Relaxed structures from a DFT study of the reaction O-GaEt2* + H2O → O-GaEt(OH)* + C2H6 (co-reactant's ligand exchange; following O-H* + GaEt3 → O-GaEt2* + C2H6; the grafted Ga is bonded to one O and one OH of the surface) on hydroxylated β-Ga2O3(010), with 5.8 terminal OH and 5.8 bridging OH per nm²

They can include metastable forms and reference structures, such as a clean host or a free molecule. Learned potentials proposed many of the starting structures, and made any amorphous part.

A slab (C4Ga49H43O89), relaxed in r2SCAN+rVV10 with the first 64 atoms held:
185
Lattice="11.595 0 0 -2.9132 11.8541 0 0 0 30" pbc="T T F"
H 0.086 2.013 6
H 5.876 2.017 6.003
H 3.481 5.823 6.08
H 9.279 5.826 6.08
H 0.776 6.104 6.14
H 6.575 6.106 6.142
H 3.143 9.469 6.338
H 8.938 9.467 6.337
O 2.661 6.245 6.366
O 8.458 6.245 6.366
O -0.102 5.953 6.536
O 5.697 5.956 6.538
O 8.56 10.249 6.75
O 2.764 10.25 6.752
O -0.211 1.915 6.909
O 5.583 1.913 6.912
H -0.789 7.461 7.334
H 5.008 7.463 7.335
H 4.661 0.448 7.402
H 10.461 0.448 7.402
H -1.98 11.414 7.382
H 3.818 11.414 7.382
H 4.384 3.201 7.571
H 10.173 3.206 7.567
Ga 0.117 4.928 8.009
Ga 5.914 4.929 8.009
Ga 2.827 6.977 7.999
Ga 8.624 6.977 8
O 1.466 0.061 8.066
O 7.262 0.062 8.067
O -1.32 7.886 8.054
O 4.476 7.888 8.054
O 1.3 11.826 8.138
O 7.098 11.827 8.137
O 1.547 3.789 8.156
O 7.344 3.789 8.156
O 4.306 3.982 8.152
O 10.102 3.982 8.155
O 1.374 8.075 8.206
O 7.172 8.075 8.206
Ga 1.709 9.922 8.244
Ga 7.506 9.922 8.244
Ga 1.116 1.959 8.26
Ga 6.912 1.959 8.261
Ga 2.921 4.041 9.534
Ga 8.717 4.042 9.535
Ga 4.236 1.048 9.644
Ga 10.034 1.049 9.644
O 2.686 2.036 9.598
O 8.483 2.036 9.598
O 0.06 5.902 9.586
O 5.857 5.903 9.587
O 2.857 5.961 9.554
O 8.654 5.961 9.554
Ga -0.03 7.827 9.558
Ga 5.768 7.827 9.558
O 0.17 9.834 9.603
O 5.967 9.835 9.604
Ga -1.381 10.825 9.586
Ga 4.416 10.825 9.586
O 2.834 9.941 9.747
O 8.632 9.941 9.747
O 0.026 1.931 9.768
O 5.823 1.93 9.769
O 9.947 3.983 11.047
O -1.3 7.881 11.04
O 4.506 7.874 11.041
O 1.544 3.849 11.138
O 7.339 3.851 11.129
O 4.147 3.979 11.06
Ga -0.032 4.835 11.065
Ga 5.758 4.839 11.074
Ga 2.896 7.002 11.072
Ga 8.692 6.993 11.087
O 1.328 8.014 11.136
O 7.125 8.006 11.139
O 4.278 0.044 11.186
O 10.071 0.046 11.184
Ga 1.333 1.876 11.216
Ga 7.126 1.871 11.221
Ga 1.553 9.988 11.211
Ga 7.346 9.988 11.207
O -1.397 11.818 11.151
O 4.395 11.815 11.158
Ga 2.996 4.044 12.595
Ga 8.774 4.049 12.555
O 0.046 5.913 12.56
O 5.84 5.888 12.585
O 2.806 5.959 12.589
O 8.614 5.963 12.616
Ga -0.139 7.822 12.56
Ga 5.679 7.806 12.565
O 0.091 9.792 12.649
O 5.894 9.791 12.64
Ga 4.357 1.067 12.724
Ga 10.151 1.067 12.724
O 0.174 1.92 12.735
O 5.966 1.939 12.743
O 2.78 2.061 12.654
O 8.574 2.066 12.659
O 2.72 9.929 12.739
O 8.511 9.932 12.73
Ga -1.477 10.808 12.697
Ga 4.329 10.811 12.712
O 10.089 4.023 13.989
O -1.423 7.835 14.047
O 4.396 7.847 14.013
O 4.244 4.032 14.071
Ga 0.085 4.903 14.071
Ga 5.846 4.887 14.118
Ga 2.817 6.954 14.13
O 4.289 0.015 14.23
O 10.054 0.017 14.231
Ga 1.427 1.89 14.239
O 1.617 3.904 14.183
O 7.418 3.91 14.172
Ga 8.596 6.909 14.205
O 1.254 7.947 14.157
O 7.056 7.932 14.178
Ga 7.246 9.941 14.21
Ga 1.463 9.954 14.222
O -1.422 11.822 14.243
Ga 7.212 1.909 14.26
O 4.36 11.84 14.256
Ga 9.002 4.019 15.498
Ga -0.259 7.854 15.499
Ga 5.499 7.851 15.537
O 0.047 1.923 15.643
O 2.817 2.114 15.591
O 8.616 2.179 15.629
Ga 3.127 4.013 15.633
O 0.091 5.972 15.611
O 5.924 5.962 15.641
O 0.056 9.696 15.591
O 5.831 9.703 15.553
O 5.854 1.956 15.668
O 2.852 5.933 15.676
O 2.744 9.902 15.746
O 8.556 9.899 15.7
Ga 4.25 1.009 15.791
Ga 10.017 0.997 15.797
O 8.713 5.881 15.76
Ga -1.394 10.806 15.784
Ga 4.396 10.811 15.797
H -0.176 2.779 16.074
H 5.72 2.771 16.201
H 5.439 5.449 16.34
H -0.462 5.492 16.271
H 3.375 6.47 16.353
H 8.029 10.3 16.43
H 2.208 10.337 16.455
O 4.612 4.037 16.84
O 10.482 3.989 16.772
O 4.37 7.551 16.991
H 1.665 2.864 17.236
H 0.902 4.214 17.197
O -1.17 7.687 17.183
H 7.015 8.675 17.243
O 1.788 3.828 17.296
H 3.937 8.341 17.328
O 1.518 11.83 17.266
O 7.338 11.837 17.276
O -1.277 11.507 17.443
O 4.591 11.54 17.43
Ga 8.722 6.681 17.514
H 6.709 0.153 17.712
H 10.179 3.894 17.681
H -1.183 8.524 17.662
H 0.642 11.684 17.661
H 6.462 11.671 17.669
H -2.141 11.837 17.726
H 4.347 4.039 17.764
H 7.995 3.545 17.914
C 7.418 8.055 18.043
H 6.566 7.524 18.48
H 6.806 4.634 18.602
H 8.828 9.618 18.667
C 7.798 4.206 18.768
C 8.849 5.311 18.947
H 9.846 4.904 19.145
C 8.051 8.976 19.095
H 7.313 9.649 19.54
H 7.726 3.55 19.641
H 8.603 5.873 19.855
H 8.506 8.41 19.913

A slab (C4Ga49H43O89), relaxed in r2SCAN+rVV10 with the first 64 atoms held:
185
Lattice="11.595 0 0 -2.9132 11.8541 0 0 0 30" pbc="T T F"
H 0.086 2.013 6
H 5.876 2.017 6.003
H 3.481 5.823 6.08
H 9.279 5.826 6.08
H 0.776 6.104 6.14
H 6.575 6.106 6.142
H 3.143 9.469 6.338
H 8.938 9.467 6.337
O 2.661 6.245 6.366
O 8.458 6.245 6.366
O -0.102 5.953 6.536
O 5.697 5.956 6.538
O 8.56 10.249 6.75
O 2.764 10.25 6.752
O -0.211 1.915 6.909
O 5.583 1.913 6.912
H -0.789 7.461 7.334
H 5.008 7.463 7.335
H 4.661 0.448 7.402
H 10.461 0.448 7.402
H -1.98 11.414 7.382
H 3.818 11.414 7.382
H 4.384 3.201 7.571
H 10.173 3.206 7.567
Ga 0.117 4.928 8.009
Ga 5.914 4.929 8.009
Ga 2.827 6.977 7.999
Ga 8.624 6.977 8
O 1.466 0.061 8.066
O 7.262 0.062 8.067
O -1.32 7.886 8.054
O 4.476 7.888 8.054
O 1.3 11.826 8.138
O 7.098 11.827 8.137
O 1.547 3.789 8.156
O 7.344 3.789 8.156
O 4.306 3.982 8.152
O 10.102 3.982 8.155
O 1.374 8.075 8.206
O 7.172 8.075 8.206
Ga 1.709 9.922 8.244
Ga 7.506 9.922 8.244
Ga 1.116 1.959 8.26
Ga 6.912 1.959 8.261
Ga 2.921 4.041 9.534
Ga 8.717 4.042 9.535
Ga 4.236 1.048 9.644
Ga 10.034 1.049 9.644
O 2.686 2.036 9.598
O 8.483 2.036 9.598
O 0.06 5.902 9.586
O 5.857 5.903 9.587
O 2.857 5.961 9.554
O 8.654 5.961 9.554
Ga -0.03 7.827 9.558
Ga 5.768 7.827 9.558
O 0.17 9.834 9.603
O 5.967 9.835 9.604
Ga -1.381 10.825 9.586
Ga 4.416 10.825 9.586
O 2.834 9.941 9.747
O 8.632 9.941 9.747
O 0.026 1.931 9.768
O 5.823 1.93 9.769
O 4.153 3.974 11.044
O 9.947 3.986 11.046
O -1.298 7.879 11.047
O 4.505 7.88 11.039
O 1.541 3.845 11.132
O 7.341 3.852 11.128
Ga -0.033 4.839 11.066
Ga 5.763 4.837 11.069
Ga 2.897 7.005 11.07
Ga 8.692 6.993 11.092
O 1.329 8.017 11.144
O 7.127 8.01 11.14
O 4.276 0.041 11.186
O 10.072 0.045 11.183
Ga 1.332 1.869 11.215
Ga 7.13 1.87 11.218
Ga 1.553 9.987 11.215
Ga 7.347 9.988 11.208
O -1.396 11.813 11.154
O 4.395 11.813 11.158
Ga 2.992 4.036 12.56
Ga 8.779 4.052 12.56
O 0.054 5.914 12.562
O 5.848 5.899 12.571
O 2.812 5.952 12.581
O 8.619 5.968 12.625
Ga -0.145 7.822 12.575
Ga 5.676 7.812 12.566
O 5.889 9.794 12.644
Ga 4.362 1.061 12.725
Ga 10.151 1.065 12.724
O 0.178 1.908 12.735
O 5.97 1.929 12.738
O 2.784 2.054 12.655
O 8.576 2.063 12.651
O 0.088 9.793 12.661
O 8.506 9.937 12.739
Ga -1.48 10.811 12.705
Ga 4.326 10.816 12.717
O 2.71 9.946 12.755
O 4.301 4.008 14.003
O 10.102 4.001 13.976
O 4.384 7.833 14.007
Ga 0.091 4.889 14.068
Ga 5.886 4.905 14.1
Ga 2.803 6.942 14.125
O -1.423 7.835 14.068
O 10.049 0.025 14.237
Ga 1.416 1.889 14.248
Ga 7.223 1.919 14.249
O 1.64 3.898 14.153
O 7.433 3.912 14.156
Ga 8.595 6.906 14.225
O 7.047 7.93 14.187
O 1.259 7.953 14.174
Ga 7.232 9.947 14.216
Ga 1.45 9.959 14.238
O 4.277 0.033 14.253
O -1.413 11.818 14.259
O 4.353 11.85 14.257
Ga 3.206 3.996 15.509
Ga 9.05 4.014 15.513
Ga -0.267 7.829 15.532
Ga 5.477 7.856 15.543
O 5.803 9.711 15.545
O 0.058 1.92 15.634
O 2.79 2.166 15.63
O 8.605 2.184 15.627
O 0.121 5.954 15.585
O 5.89 5.956 15.641
O 0.053 9.688 15.609
O 5.85 1.971 15.662
O 2.838 5.867 15.656
O 8.531 9.91 15.711
Ga 4.231 1.049 15.797
Ga 10.022 1.026 15.797
O 8.713 5.859 15.763
O 2.733 9.935 15.781
Ga -1.407 10.776 15.784
Ga 4.394 10.841 15.809
H -0.062 2.741 16.167
H 5.778 2.759 16.233
H -0.315 5.416 16.293
H 5.417 5.449 16.347
H 3.364 6.421 16.329
H 8.011 10.33 16.44
H 2.189 10.38 16.475
O 10.51 3.966 16.754
O 4.528 4.045 16.873
O 4.248 7.571 16.928
H 7.116 8.431 16.946
H 3.702 8.349 17.087
O -1.144 7.633 17.195
O 4.388 0.036 17.292
O 10.268 0.003 17.269
O -1.312 11.519 17.447
O 4.599 11.584 17.434
Ga 8.808 6.631 17.547
H 0.758 0.083 17.679
H 6.744 0.249 17.697
H 10.263 3.997 17.682
H 6.487 11.699 17.682
H 0.582 11.816 17.666
H 4.221 3.997 17.782
C 7.332 7.88 17.865
H -0.902 8.31 17.882
H 8.079 3.492 17.991
H 6.447 7.288 18.116
H -0.823 10.29 18.529
H 6.882 4.606 18.634
H 8.424 9.568 18.721
C 7.869 4.173 18.825
C 8.928 5.271 18.991
C 7.593 8.905 18.97
O -0.498 9.477 18.988
H 0.449 9.606 19.095
H 9.92 4.854 19.2
H 6.717 9.535 19.151
H 7.779 3.541 19.713
H 8.69 5.85 19.891
H 7.847 8.418 19.915

A slab (C4Ga49H43O89), relaxed in r2SCAN+rVV10 with the first 64 atoms held:
185
Lattice="11.595 0 0 -2.9132 11.8541 0 0 0 30" pbc="T T F"
H 0.086 2.013 6
H 5.876 2.017 6.003
H 3.481 5.823 6.08
H 9.279 5.826 6.08
H 0.776 6.104 6.14
H 6.575 6.106 6.142
H 3.143 9.469 6.338
H 8.938 9.467 6.337
O 2.661 6.245 6.366
O 8.458 6.245 6.366
O -0.102 5.953 6.536
O 5.697 5.956 6.538
O 8.56 10.249 6.75
O 2.764 10.25 6.752
O -0.211 1.915 6.909
O 5.583 1.913 6.912
H -0.789 7.461 7.334
H 5.008 7.463 7.335
H 4.661 0.448 7.402
H 10.461 0.448 7.402
H -1.98 11.414 7.382
H 3.818 11.414 7.382
H 4.384 3.201 7.571
H 10.173 3.206 7.567
Ga 0.117 4.928 8.009
Ga 5.914 4.929 8.009
Ga 2.827 6.977 7.999
Ga 8.624 6.977 8
O 1.466 0.061 8.066
O 7.262 0.062 8.067
O -1.32 7.886 8.054
O 4.476 7.888 8.054
O 1.3 11.826 8.138
O 7.098 11.827 8.137
O 1.547 3.789 8.156
O 7.344 3.789 8.156
O 4.306 3.982 8.152
O 10.102 3.982 8.155
O 1.374 8.075 8.206
O 7.172 8.075 8.206
Ga 1.709 9.922 8.244
Ga 7.506 9.922 8.244
Ga 1.116 1.959 8.26
Ga 6.912 1.959 8.261
Ga 2.921 4.041 9.534
Ga 8.717 4.042 9.535
Ga 4.236 1.048 9.644
Ga 10.034 1.049 9.644
O 2.686 2.036 9.598
O 8.483 2.036 9.598
O 0.06 5.902 9.586
O 5.857 5.903 9.587
O 2.857 5.961 9.554
O 8.654 5.961 9.554
Ga -0.03 7.827 9.558
Ga 5.768 7.827 9.558
O 0.17 9.834 9.603
O 5.967 9.835 9.604
Ga -1.381 10.825 9.586
Ga 4.416 10.825 9.586
O 2.834 9.941 9.747
O 8.632 9.941 9.747
O 0.026 1.931 9.768
O 5.823 1.93 9.769
O -1.297 7.879 11.044
O 4.51 7.869 11.045
O 1.546 3.851 11.139
O 7.338 3.86 11.127
O 4.154 3.981 11.063
O 9.943 3.992 11.051
Ga -0.032 4.836 11.068
Ga 5.761 4.854 11.089
Ga 2.9 6.998 11.071
Ga 8.694 6.992 11.092
O 1.331 8.008 11.135
O 7.125 8.001 11.138
O -1.394 11.818 11.148
O 4.278 0.041 11.183
O 10.07 0.047 11.183
Ga 1.333 1.877 11.213
Ga 7.124 1.879 11.216
Ga 1.552 9.982 11.207
Ga 7.344 9.988 11.207
O 4.391 11.821 11.152
O 2.78 2.064 12.643
O 8.57 2.071 12.648
Ga 3.006 4.036 12.592
Ga 8.765 4.066 12.561
O 0.054 5.907 12.567
O 2.819 5.949 12.588
O 5.823 5.881 12.619
O 8.608 5.978 12.631
Ga -0.14 7.815 12.567
Ga 5.691 7.804 12.567
O 0.094 9.788 12.641
O 5.899 9.796 12.635
Ga 4.353 1.064 12.716
Ga 10.147 1.071 12.719
O 0.174 1.918 12.731
O 5.953 1.956 12.74
O 2.72 9.928 12.733
O 8.51 9.93 12.726
Ga -1.477 10.794 12.682
Ga 4.332 10.806 12.697
O 10.08 4.019 13.985
O 4.398 7.882 14.003
O 4.247 4 14.116
Ga 0.067 4.905 14.088
Ga 2.827 6.976 14.107
O -1.419 7.824 14.061
O 1.26 7.952 14.145
O 4.314 0.021 14.23
O 10.057 0.033 14.231
Ga 1.413 1.856 14.235
Ga 7.221 1.928 14.223
O 1.6 3.894 14.195
O 7.423 3.92 14.159
Ga 5.843 4.877 14.166
Ga 8.59 6.909 14.238
O 7.064 7.96 14.181
Ga 1.461 9.955 14.212
Ga 7.253 9.96 14.215
O -1.413 11.798 14.226
O 4.37 11.851 14.224
O 2.816 2.081 15.542
Ga 9.023 4.021 15.521
Ga -0.245 7.846 15.508
Ga 5.496 7.877 15.525
O 0.069 1.89 15.648
O 8.593 2.181 15.625
Ga 3.032 3.993 15.575
O 2.883 5.932 15.623
O 0.12 5.974 15.611
O 5.909 6.001 15.634
O 0.072 9.696 15.58
O 5.828 9.733 15.566
O 5.887 2.027 15.712
O 8.552 9.926 15.713
Ga 4.279 1.04 15.777
Ga 10.018 1.026 15.796
O 8.702 5.877 15.795
O 2.756 9.898 15.752
Ga -1.382 10.802 15.777
Ga 4.393 10.842 15.773
H -0.065 2.731 16.148
H -0.31 5.426 16.316
H 3.362 6.439 16.333
H 2.203 10.347 16.437
H 8.025 10.325 16.445
H 6.442 1.763 16.469
H 5.778 5.624 16.57
O 10.515 3.954 16.721
O 4.351 7.642 16.996
O -1.137 7.719 17.185
H 3.816 8.421 17.178
O 4.459 0.013 17.265
H 7.045 8.6 17.264
O 4.418 11.812 17.304
O 7.279 11.845 17.267
O 3.297 3.997 17.397
O -1.193 11.467 17.444
Ga 8.797 6.657 17.576
H 0.654 11.704 17.627
H 0.941 0.109 17.722
H 3.121 3.117 17.744
H 10.301 3.926 17.658
H -1.16 8.564 17.651
H 6.414 11.721 17.688
H 3.553 11.771 17.738
H 4.64 4.744 17.95
O 5.426 5.345 18.061
C 7.489 8.038 18.088
H 5.019 6.223 18.153
H 8.426 3.468 18.298
H 6.672 7.52 18.594
H 8.887 9.662 18.587
H 10.315 5.156 19.047
C 9.244 5.391 19.034
C 8.132 9.032 19.065
C 8.37 4.137 19.166
H 7.32 4.408 19.268
H 7.392 9.716 19.49
H 9.095 6.003 19.932
H 8.613 8.519 19.903
H 8.65 3.535 20.035

A slab (C4Ga49H43O89), relaxed in r2SCAN+rVV10 with the first 64 atoms held:
185
Lattice="11.595 0 0 -2.9132 11.8541 0 0 0 30" pbc="T T F"
H 0.086 2.013 6
H 5.876 2.017 6.003
H 3.481 5.823 6.08
H 9.279 5.826 6.08
H 0.776 6.104 6.14
H 6.575 6.106 6.142
H 3.143 9.469 6.338
H 8.938 9.467 6.337
O 2.661 6.245 6.366
O 8.458 6.245 6.366
O -0.102 5.953 6.536
O 5.697 5.956 6.538
O 8.56 10.249 6.75
O 2.764 10.25 6.752
O -0.211 1.915 6.909
O 5.583 1.913 6.912
H -0.789 7.461 7.334
H 5.008 7.463 7.335
H 4.661 0.448 7.402
H 10.461 0.448 7.402
H -1.98 11.414 7.382
H 3.818 11.414 7.382
H 4.384 3.201 7.571
H 10.173 3.206 7.567
Ga 0.117 4.928 8.009
Ga 5.914 4.929 8.009
Ga 2.827 6.977 7.999
Ga 8.624 6.977 8
O 1.466 0.061 8.066
O 7.262 0.062 8.067
O -1.32 7.886 8.054
O 4.476 7.888 8.054
O 1.3 11.826 8.138
O 7.098 11.827 8.137
O 1.547 3.789 8.156
O 7.344 3.789 8.156
O 4.306 3.982 8.152
O 10.102 3.982 8.155
O 1.374 8.075 8.206
O 7.172 8.075 8.206
Ga 1.709 9.922 8.244
Ga 7.506 9.922 8.244
Ga 1.116 1.959 8.26
Ga 6.912 1.959 8.261
Ga 2.921 4.041 9.534
Ga 8.717 4.042 9.535
Ga 4.236 1.048 9.644
Ga 10.034 1.049 9.644
O 2.686 2.036 9.598
O 8.483 2.036 9.598
O 0.06 5.902 9.586
O 5.857 5.903 9.587
O 2.857 5.961 9.554
O 8.654 5.961 9.554
Ga -0.03 7.827 9.558
Ga 5.768 7.827 9.558
O 0.17 9.834 9.603
O 5.967 9.835 9.604
Ga -1.381 10.825 9.586
Ga 4.416 10.825 9.586
O 2.834 9.941 9.747
O 8.632 9.941 9.747
O 0.026 1.931 9.768
O 5.823 1.93 9.769
O 9.947 3.983 11.047
O -1.3 7.881 11.04
O 4.506 7.874 11.041
O 1.543 3.849 11.138
O 7.339 3.851 11.129
O 4.147 3.979 11.06
Ga -0.032 4.835 11.065
Ga 5.758 4.839 11.073
Ga 2.896 7.001 11.072
Ga 8.692 6.993 11.087
O 1.328 8.014 11.136
O 7.125 8.006 11.139
O 4.278 0.044 11.186
O 10.071 0.046 11.184
Ga 1.333 1.876 11.216
Ga 7.126 1.871 11.221
Ga 1.553 9.988 11.21
Ga 7.346 9.988 11.206
O -1.396 11.818 11.151
O 4.396 11.815 11.158
Ga 2.995 4.044 12.595
Ga 8.773 4.049 12.556
O 0.046 5.913 12.56
O 5.84 5.888 12.584
O 2.806 5.96 12.589
O 8.614 5.963 12.616
Ga -0.139 7.822 12.56
Ga 5.679 7.805 12.564
O 0.091 9.792 12.649
O 5.894 9.791 12.64
Ga 4.357 1.068 12.724
Ga 10.151 1.067 12.724
O 0.174 1.921 12.735
O 5.966 1.938 12.743
O 2.779 2.061 12.653
O 8.574 2.066 12.659
O 2.72 9.928 12.738
O 8.511 9.931 12.73
Ga -1.477 10.808 12.697
Ga 4.329 10.81 12.712
O 10.088 4.024 13.991
O -1.424 7.835 14.047
O 4.396 7.848 14.012
O 4.243 4.031 14.071
Ga 0.084 4.903 14.071
Ga 5.845 4.885 14.116
Ga 2.816 6.956 14.13
O 4.288 0.015 14.231
O 10.054 0.017 14.231
Ga 1.426 1.89 14.239
O 1.617 3.904 14.183
O 7.418 3.91 14.171
Ga 8.596 6.909 14.205
O 1.253 7.947 14.156
O 7.056 7.932 14.177
Ga 7.247 9.942 14.21
Ga 1.462 9.954 14.221
O -1.422 11.822 14.243
Ga 7.213 1.909 14.26
O 4.361 11.839 14.256
Ga 9.002 4.02 15.5
Ga 5.501 7.849 15.534
Ga -0.26 7.855 15.499
O 0.046 1.924 15.643
O 2.817 2.113 15.591
O 8.615 2.18 15.629
Ga 3.126 4.013 15.633
O 0.092 5.973 15.61
O 5.923 5.96 15.638
O 0.056 9.696 15.592
O 5.834 9.702 15.555
O 5.854 1.956 15.667
O 2.853 5.934 15.677
O 2.745 9.899 15.743
O 8.558 9.897 15.698
Ga 4.25 1.009 15.791
Ga 10.017 0.997 15.797
O 8.71 5.883 15.76
Ga -1.394 10.807 15.784
Ga 4.397 10.808 15.796
H -0.176 2.779 16.074
H 5.722 2.77 16.201
H 5.439 5.449 16.338
H -0.46 5.494 16.271
H 3.375 6.469 16.355
H 8.03 10.291 16.431
H 2.209 10.329 16.454
O 4.61 4.035 16.84
O 10.481 3.99 16.774
O 4.383 7.549 16.994
H 1.667 2.864 17.238
H 0.898 4.21 17.195
O -1.17 7.685 17.184
O 1.787 3.828 17.295
H 7.006 8.697 17.276
O 1.521 11.832 17.267
O 7.336 11.839 17.278
H 3.969 8.339 17.352
O -1.276 11.514 17.441
O 4.586 11.534 17.432
Ga 8.716 6.688 17.513
H 6.7 0.142 17.712
H 10.178 3.895 17.683
H -1.18 8.521 17.665
H 0.645 11.687 17.664
H 6.46 11.674 17.672
H -2.142 11.841 17.724
H 4.343 4.038 17.764
H 7.995 3.544 17.898
C 7.428 8.073 18.062
H 6.585 7.543 18.517
H 6.796 4.631 18.572
H 8.856 9.629 18.663
C 7.787 4.205 18.75
C 8.833 5.312 18.941
H 9.83 4.907 19.145
C 8.089 8.985 19.104
H 7.707 3.548 19.621
H 7.362 9.656 19.57
H 8.579 5.869 19.85
H 8.563 8.414 19.909

A slab (C4Ga49H41O88), relaxed in r2SCAN+rVV10 with the first 64 atoms held:
182
Lattice="11.595 0 0 -2.9132 11.8541 0 0 0 30" pbc="T T F"
H 0.086 2.013 6
H 5.876 2.017 6.003
H 3.481 5.823 6.08
H 9.279 5.826 6.08
H 0.776 6.104 6.14
H 6.575 6.106 6.142
H 3.143 9.469 6.338
H 8.938 9.467 6.337
O 2.661 6.245 6.366
O 8.458 6.245 6.366
O -0.102 5.953 6.536
O 5.697 5.956 6.538
O 8.56 10.249 6.75
O 2.764 10.25 6.752
O -0.211 1.915 6.909
O 5.583 1.913 6.912
H -0.789 7.461 7.334
H 5.008 7.463 7.335
H 4.661 0.448 7.402
H 10.461 0.448 7.402
H -1.98 11.414 7.382
H 3.818 11.414 7.382
H 4.384 3.201 7.571
H 10.173 3.206 7.567
Ga 0.117 4.928 8.009
Ga 5.914 4.929 8.009
Ga 2.827 6.977 7.999
Ga 8.624 6.977 8
O 1.466 0.061 8.066
O 7.262 0.062 8.067
O -1.32 7.886 8.054
O 4.476 7.888 8.054
O 1.3 11.826 8.138
O 7.098 11.827 8.137
O 1.547 3.789 8.156
O 7.344 3.789 8.156
O 4.306 3.982 8.152
O 10.102 3.982 8.155
O 1.374 8.075 8.206
O 7.172 8.075 8.206
Ga 1.709 9.922 8.244
Ga 7.506 9.922 8.244
Ga 1.116 1.959 8.26
Ga 6.912 1.959 8.261
Ga 2.921 4.041 9.534
Ga 8.717 4.042 9.535
Ga 4.236 1.048 9.644
Ga 10.034 1.049 9.644
O 2.686 2.036 9.598
O 8.483 2.036 9.598
O 0.06 5.902 9.586
O 5.857 5.903 9.587
O 2.857 5.961 9.554
O 8.654 5.961 9.554
Ga -0.03 7.827 9.558
Ga 5.768 7.827 9.558
O 0.17 9.834 9.603
O 5.967 9.835 9.604
Ga -1.381 10.825 9.586
Ga 4.416 10.825 9.586
O 2.834 9.941 9.747
O 8.632 9.941 9.747
O 0.026 1.931 9.768
O 5.823 1.93 9.769
O 4.153 3.975 11.045
O 9.948 3.985 11.046
O -1.298 7.879 11.043
O 4.505 7.879 11.039
O 1.542 3.847 11.133
O 7.341 3.85 11.129
Ga -0.034 4.839 11.068
Ga 5.763 4.837 11.07
Ga 2.896 7.005 11.07
Ga 8.691 6.994 11.088
O 1.329 8.016 11.14
O 7.126 8.01 11.14
O 4.276 0.045 11.188
O 10.073 0.045 11.184
Ga 1.331 1.87 11.217
Ga 7.128 1.869 11.22
Ga 1.552 9.99 11.214
Ga 7.348 9.989 11.209
O -1.398 11.814 11.154
O 4.396 11.813 11.158
Ga 2.99 4.038 12.56
Ga 8.78 4.049 12.559
O 0.053 5.912 12.566
O 5.848 5.898 12.573
O 2.811 5.952 12.581
O 8.615 5.965 12.617
Ga -0.141 7.821 12.567
Ga 5.676 7.812 12.564
O 5.89 9.792 12.645
Ga 4.358 1.064 12.73
Ga 10.15 1.065 12.726
O 0.175 1.916 12.737
O 5.97 1.929 12.741
O 2.781 2.06 12.658
O 8.576 2.064 12.654
O 0.089 9.793 12.655
O 2.711 9.943 12.75
O 8.507 9.936 12.738
Ga -1.479 10.81 12.704
Ga 4.326 10.816 12.717
O 4.295 4.015 14.007
O 10.097 4.016 13.985
O 4.384 7.828 14.009
Ga 0.087 4.901 14.083
Ga 5.884 4.902 14.101
Ga 2.803 6.941 14.127
O -1.424 7.831 14.053
O 10.051 0.024 14.237
O 1.632 3.905 14.167
O 7.432 3.91 14.16
Ga 8.594 6.909 14.209
O 1.255 7.944 14.163
O 7.047 7.929 14.185
Ga 7.238 9.948 14.22
Ga 1.453 9.961 14.234
O 4.273 0.033 14.254
Ga 1.411 1.892 14.252
Ga 7.218 1.913 14.255
O -1.416 11.824 14.252
O 4.356 11.844 14.26
Ga 3.202 3.994 15.514
Ga 9.033 4.016 15.514
Ga -0.265 7.837 15.511
Ga 5.483 7.85 15.535
O 5.809 9.702 15.548
O 0.05 1.918 15.641
O 2.788 2.163 15.632
O 8.602 2.182 15.628
O 0.1 5.967 15.612
O 5.9 5.95 15.645
O 0.05 9.684 15.591
O 5.834 1.973 15.653
O 2.834 5.874 15.663
O 8.539 9.912 15.71
Ga 4.222 1.035 15.813
Ga 10.015 1.017 15.802
O 8.696 5.874 15.756
O 2.734 9.912 15.76
Ga -1.4 10.795 15.787
Ga 4.388 10.823 15.806
H -0.068 2.739 16.171
H 5.778 2.751 16.237
H -0.347 5.417 16.309
H 5.414 5.453 16.349
H 3.366 6.414 16.338
H 8.018 10.337 16.436
H 2.198 10.359 16.463
O 10.49 3.981 16.759
O 4.519 4.05 16.879
O 4.308 7.538 16.954
O -1.182 7.69 17.191
H 3.817 8.321 17.225
H 7.021 8.627 17.171
O 7.322 11.83 17.264
O 1.513 11.852 17.279
O 4.572 11.554 17.438
Ga 8.725 6.664 17.513
O -1.236 11.446 17.461
H 0.876 0.055 17.737
H 6.671 0.126 17.733
H 10.237 3.985 17.686
H -1.213 8.536 17.654
H 0.631 11.689 17.661
H 6.449 11.677 17.667
H 4.208 4.007 17.787
H 8.014 3.519 17.929
C 7.385 8.018 17.998
H 6.519 7.483 18.399
H 6.805 4.622 18.568
H 8.741 9.608 18.673
C 7.792 4.194 18.766
C 8.843 5.298 18.951
C 7.948 8.964 19.068
H 9.835 4.888 19.166
H 7.178 9.633 19.46
H 7.698 3.555 19.648
H 8.589 5.867 19.853
H 8.363 8.415 19.918
